Relaxed structures: Pm-3m HoHg(110) on P21/c SrNb2O6(101)

8 cells of HoHg(110) on 2 of SrNb2O6(101), with [2-21] along [010]; the film is strained by +2.8% and −3.4% in the plane and +0.4% along its normal. The learned potential PET-MAD placed the film on the substrate, for up to three pairs of terminations. DFT then relaxed up to 6 Å on each side of the interface, with the rest of the substrate held and the rest of the film rigid, and the same atoms of each slab alone.

The interface (40 Hg, 40 Ho, 48 Nb, 144 O and 24 Sr atoms), relaxed in r2SCAN+rVV10:
296
Lattice="-11.1728 0 0 -5.5864 -13.4617 0 0 0 44.8" pbc="T T F"
O -13.725 -13.007 6.828
O -8.138 -13.007 6.828
O -12.102 -6.546 7.25
O -6.515 -6.546 7.25
O -10.515 -9.358 7.671
O -4.928 -9.358 7.671
O -7.482 -2.527 7.767
O -1.896 -2.527 7.767
O -9.421 -4.647 7.86
O -3.834 -4.647 7.86
Sr -13.948 -8.182 8.25
Sr -8.362 -8.182 8.25
Nb -14.146 -12.142 8.268
Nb -8.559 -12.142 8.268
O -13.096 -10.546 8.327
O -7.51 -10.546 8.327
Nb -11.007 -5.655 8.335
Nb -5.421 -5.655 8.335
O -16.062 -12.012 8.514
O -10.476 -12.012 8.514
Sr -11.488 -0.939 8.761
Sr -5.902 -0.939 8.761
Nb -8.269 -3.516 8.995
Nb -2.683 -3.516 8.995
Nb -11.201 -10.211 9.064
Nb -5.615 -10.211 9.064
O -12.092 -4.548 9.338
O -6.505 -4.548 9.338
O -10.216 -6.938 9.396
O -4.63 -6.938 9.396
O -13.623 -13.334 9.586
O -8.036 -13.334 9.586
O -9.657 -2.382 9.696
O -4.071 -2.382 9.696
O -12.28 -8.672 10.002
O -6.694 -8.672 10.002
O -9.869 -9.537 10.265
O -4.283 -9.537 10.265
O -7.218 -2.289 10.493
O -1.632 -2.289 10.493
O -8.704 -4.829 10.782
O -3.118 -4.829 10.782
O -11.949 -11.361 10.881
O -6.363 -11.361 10.881
O -10.392 -0.235 11.101
O -4.806 -0.235 11.101
Nb -10.944 -7.865 11.173
Nb -5.357 -7.865 11.173
Nb -8.588 -1.173 11.2
Nb -3.002 -1.173 11.2
Sr -10.998 -3.736 11.529
Sr -5.411 -3.736 11.529
O -11.914 -6.3 11.622
O -6.328 -6.3 11.622
O -9.101 -7.446 11.81
O -3.514 -7.446 11.81
Sr -13.719 -9.858 11.981
Sr -8.133 -9.858 11.981
Nb -11.368 -12.491 12.209
Nb -5.781 -12.491 12.209
Nb -8.233 -5.808 12.28
Nb -2.647 -5.808 12.28
O -7.597 -0.015 12.298
O -2.011 -0.015 12.298
O -9.175 -2.337 12.541
O -3.589 -2.337 12.541
O -11.358 -8.905 12.649
O -5.771 -8.905 12.649
O -15.532 -11.417 12.911
O -9.945 -11.417 12.911
O -12.744 -4.215 13.236
O -7.158 -4.215 13.236
O -9.602 -4.989 13.338
O -4.015 -4.989 13.338
O -12.4 -11.248 13.663
O -6.814 -11.248 13.663
O -10.988 -0.299 13.925
O -5.401 -0.299 13.925
O -13.171 -6.867 14.033
O -7.584 -6.867 14.033
Nb -10.98 -10.142 14.328
Nb -5.394 -10.142 14.328
O -14.75 -9.19 14.294
O -9.164 -9.19 14.294
Nb -8.533 -3.351 14.267
Nb -2.946 -3.351 14.267
Sr -14.164 -12.789 14.616
Sr -8.578 -12.789 14.616
O -7.625 -1.775 14.795
O -2.038 -1.775 14.795
O -10.418 -2.913 14.921
O -4.831 -2.913 14.921
Sr -11.371 -5.36 15.1
Sr -5.784 -5.36 15.1
O -11.957 -8.959 15.422
O -6.371 -8.959 15.422
Nb -13.773 -8.008 15.388
Nb -8.187 -8.008 15.388
Nb -11.326 -1.337 15.449
Nb -5.74 -1.337 15.449
O -10.377 -11.282 15.683
O -4.791 -11.282 15.683
O -8.194 -4.389 15.791
O -2.608 -4.389 15.791
O -9.607 -6.901 16.053
O -4.021 -6.901 16.053
O -12.395 -13.16 16.378
O -6.808 -13.16 16.378
O -9.951 -0.473 16.48
O -4.364 -0.473 16.48
O -12.739 -6.732 16.805
O -7.152 -6.732 16.805
O -14.151 -9.244 17.067
O -8.565 -9.244 17.067
O -11.968 -2.351 17.175
O -6.382 -2.351 17.175
Nb -11.02 -12.296 17.409
Nb -5.433 -12.296 17.409
O -10.389 -4.675 17.436
O -4.802 -4.675 17.436
Nb -8.573 -5.626 17.47
Nb -2.986 -5.626 17.47
Sr -10.975 -8.274 17.758
Sr -5.388 -8.274 17.758
O -11.928 -10.721 17.937
O -6.341 -10.721 17.937
O -14.721 -11.858 18.063
O -9.135 -11.858 18.063
Sr -8.182 -0.844 18.242
Sr -2.595 -0.844 18.242
Nb -11.366 -3.492 18.53
Nb -5.779 -3.492 18.53
Nb -13.813 -10.283 18.591
Nb -8.226 -10.283 18.591
O -7.595 -4.443 18.564
O -2.009 -4.443 18.564
O -9.175 -6.766 18.825
O -3.589 -6.766 18.825
O -11.358 -13.335 18.933
O -5.771 -13.335 18.933
O -9.945 -2.385 19.195
O -4.359 -2.385 19.195
O -12.744 -8.644 19.52
O -7.158 -8.644 19.52
O -9.602 -9.419 19.622
O -4.015 -9.419 19.622
O -6.814 -2.216 19.947
O -1.228 -2.216 19.947
O -11.008 -4.719 20.229
O -5.405 -4.699 20.232
O -13.237 -11.277 20.326
O -7.617 -11.29 20.322
Nb -14.159 -7.812 20.509
Nb -8.556 -7.797 20.509
Nb -10.957 -1.084 20.526
Nb -5.371 -1.09 20.53
O -9.104 -0.236 20.626
O -3.507 -0.243 20.65
Sr -3.03 -3.769 20.848
Sr -8.605 -3.763 20.852
O -13.248 -6.222 21.12
O -7.658 -6.189 21.079
O -10.476 -7.369 21.225
O -4.89 -7.35 21.221
Sr -11.373 -9.883 21.321
Sr -5.777 -9.836 21.355
O -11.893 -13.313 21.677
O -6.308 -13.322 21.685
Nb -13.688 -12.492 21.687
Nb -8.106 -12.477 21.686
Nb -11.402 -5.817 21.693
Nb -5.812 -5.788 21.706
O -13.863 -8.845 22.099
O -8.205 -8.798 22.083
O -10.436 -2.165 22.086
O -4.864 -2.17 22.083
O -15.168 -11.376 22.398
O -9.566 -11.369 22.352
O -12.518 -4.083 22.688
O -6.88 -4.071 22.703
O -10.025 -4.881 22.77
O -4.409 -4.876 22.811
O -12.708 -11.177 23.106
O -7.108 -11.129 23.088
O -6.477 -6.692 23.474
Nb -11.043 -3.302 23.532
O -8.392 -0.113 23.461
O -10.456 -9.219 23.635
O -12.029 -6.628 23.587
Nb -5.37 -3.293 23.584
O -2.732 -0.088 23.557
Nb -14.198 -10.101 23.669
Nb -8.57 -10.062 23.68
O -4.884 -9.33 23.828
Sr -5.407 -12.725 23.947
Sr -10.919 -12.706 23.96
Sr -8.255 -5.253 24.425
O -11.893 -1.777 24.545
O -6.281 -1.679 24.532
Sr -2.69 -5.213 24.55
O -9.222 -2.903 24.593
O -3.645 -2.723 24.587
Nb -11.365 -7.978 24.66
Nb -5.794 -7.906 24.696
O -13.165 -8.828 24.81
Nb -8.195 -1.353 24.823
O -7.647 -8.819 24.87
Nb -2.55 -1.198 25.042
O -9.236 -11.086 25.13
O -14.622 -10.997 25.437
O -9.865 -6.968 25.416
O -4.447 -6.832 25.42
O -11.343 -4.22 25.368
O -5.709 -4.13 25.463
O -9.757 -0.509 25.735
O -4.111 -0.352 25.991
Ho -10.811 -2.326 26.549
Ho -5.216 -2.184 26.529
Ho -13.925 -9.271 26.786
Ho -8.295 -8.007 26.8
Ho -11.072 -5.681 26.889
Ho -9.22 -11.96 27.04
Ho -5.493 -5.683 26.985
Ho -14.942 -12.409 27.132
Hg -6.754 -13.377 27.523
Hg -5.823 -9.837 27.513
Hg -11.137 -8.614 27.646
Hg -2.548 -3.38 27.595
Hg -12.084 -11.609 27.722
Hg -13.809 -6.456 27.724
Hg -8.384 -4.967 27.731
Hg -7.821 -1.717 27.746
Hg -11.36 -4.099 29.623
Hg -10.149 -0.835 29.647
Hg -5.244 -2.531 29.692
Ho -6.258 -11.698 29.933
Hg -14.268 -10.843 29.885
Hg -7.908 -9.186 29.879
Ho -4.815 -8.281 29.884
Ho -12.498 -13.447 30.038
Hg -9.385 -12.69 30.011
Ho -9.723 -6.708 30.034
Hg -6.593 -5.835 30.011
Ho -2.022 -1.637 29.954
Ho -10.995 -10.139 30.085
Ho -3.453 -4.943 30.06
Ho -8.388 -3.272 30.121
Hg -12.794 -7.668 30.155
Hg -6.923 -13.454 32.587
Ho -14.954 -12.613 32.587
Hg -11.812 -11.772 32.587
Ho -8.669 -10.93 32.587
Hg -5.527 -10.089 32.587
Ho -13.557 -9.248 32.587
Hg -10.415 -8.406 32.587
Ho -7.273 -7.565 32.587
Hg -4.13 -6.724 32.587
Ho -12.161 -5.882 32.587
Hg -9.018 -5.041 32.587
Ho -5.876 -4.2 32.587
Hg -2.734 -3.358 32.587
Ho -10.764 -2.517 32.587
Hg -7.622 -1.675 32.587
Ho -4.479 -0.834 32.587
Ho -12.509 -13.453 35.224
Ho -6.224 -11.77 35.224
Ho -11.112 -10.088 35.224
Ho -4.827 -8.405 35.224
Ho -9.715 -6.722 35.224
Ho -3.431 -5.039 35.224
Ho -8.319 -3.357 35.224
Ho -2.034 -1.674 35.224
Hg -9.365 -12.612 35.252
Hg -14.254 -10.929 35.252
Hg -7.969 -9.247 35.252
Hg -12.857 -7.564 35.252
Hg -6.572 -5.881 35.252
Hg -11.46 -4.199 35.252
Hg -5.176 -2.516 35.252
Hg -10.064 -0.833 35.252
Hg -6.924 -13.452 37.89
Ho -14.959 -12.615 37.868
Hg -11.812 -11.769 37.89
Ho -8.674 -10.932 37.868
Hg -5.528 -10.086 37.89
Ho -13.562 -9.249 37.868
Hg -10.416 -8.404 37.89
Ho -7.277 -7.567 37.868
Hg -4.131 -6.721 37.89
Ho -12.165 -5.884 37.868
Hg -9.019 -5.038 37.89
Ho -5.881 -4.201 37.868
Hg -2.734 -3.356 37.89
Ho -10.769 -2.518 37.868
Hg -7.622 -1.673 37.89
Ho -4.484 -0.836 37.868

The strained slab of Pm-3m HoHg(110) alone (40 Hg and 40 Ho atoms), relaxed in r2SCAN+rVV10:
80
Lattice="-11.1728 0 0 -5.5864 -13.4617 0 0 0 24" pbc="T T F"
Ho -14.993 -12.641 6.843
Ho -8.709 -10.958 6.843
Ho -13.596 -9.275 6.844
Ho -7.312 -7.593 6.844
Ho -12.2 -5.91 6.843
Ho -5.916 -4.228 6.843
Ho -10.804 -2.545 6.843
Ho -4.519 -0.862 6.843
Hg -11.851 -11.8 6.932
Hg -5.567 -10.117 6.932
Hg -10.454 -8.434 6.933
Hg -4.169 -6.751 6.932
Hg -9.058 -5.069 6.932
Hg -2.773 -3.386 6.932
Hg -7.661 -1.703 6.932
Hg -1.376 -0.02 6.932
Hg -9.405 -12.64 9.37
Ho -6.264 -11.8 9.45
Hg -14.294 -10.958 9.37
Ho -11.152 -10.117 9.45
Hg -8.009 -9.275 9.37
Ho -4.867 -8.435 9.449
Hg -12.897 -7.592 9.37
Ho -9.756 -6.752 9.45
Hg -6.612 -5.91 9.371
Ho -3.471 -5.069 9.45
Hg -11.501 -4.227 9.37
Ho -8.359 -3.387 9.45
Hg -5.216 -2.544 9.37
Ho -2.074 -1.703 9.45
Hg -10.103 -0.861 9.37
Ho -6.962 -0.021 9.45
Ho -14.994 -12.641 11.998
Hg -11.851 -11.8 11.998
Ho -8.709 -10.959 11.998
Hg -5.567 -10.117 11.998
Ho -13.597 -9.276 11.998
Hg -10.455 -8.435 11.998
Ho -7.312 -7.593 11.998
Hg -4.17 -6.752 11.998
Ho -12.2 -5.91 11.998
Hg -9.058 -5.069 11.998
Ho -5.916 -4.228 11.998
Hg -2.773 -3.386 11.998
Ho -10.804 -2.545 11.998
Hg -7.662 -1.704 11.998
Ho -4.519 -0.862 11.998
Hg -1.377 -0.021 11.998
Ho -6.264 -11.798 14.636
Ho -11.152 -10.116 14.636
Ho -4.867 -8.433 14.636
Ho -9.755 -6.75 14.636
Ho -3.47 -5.068 14.636
Ho -8.358 -3.385 14.636
Ho -2.074 -1.702 14.636
Ho -6.962 -0.019 14.636
Hg -9.405 -12.64 14.664
Hg -14.293 -10.957 14.664
Hg -8.008 -9.275 14.664
Hg -12.897 -7.592 14.664
Hg -6.612 -5.909 14.664
Hg -11.5 -4.227 14.664
Hg -5.215 -2.544 14.664
Hg -10.103 -0.861 14.664
Ho -14.998 -12.643 17.28
Hg -11.852 -11.797 17.301
Ho -8.714 -10.96 17.28
Hg -5.567 -10.114 17.301
Ho -13.602 -9.277 17.28
Hg -10.455 -8.432 17.301
Ho -7.317 -7.595 17.28
Hg -4.171 -6.749 17.301
Ho -12.205 -5.912 17.28
Hg -9.059 -5.066 17.301
Ho -5.92 -4.229 17.28
Hg -2.774 -3.384 17.301
Ho -10.809 -2.547 17.28
Hg -7.662 -1.701 17.301
Ho -4.524 -0.864 17.28
Hg -1.377 -0.018 17.301
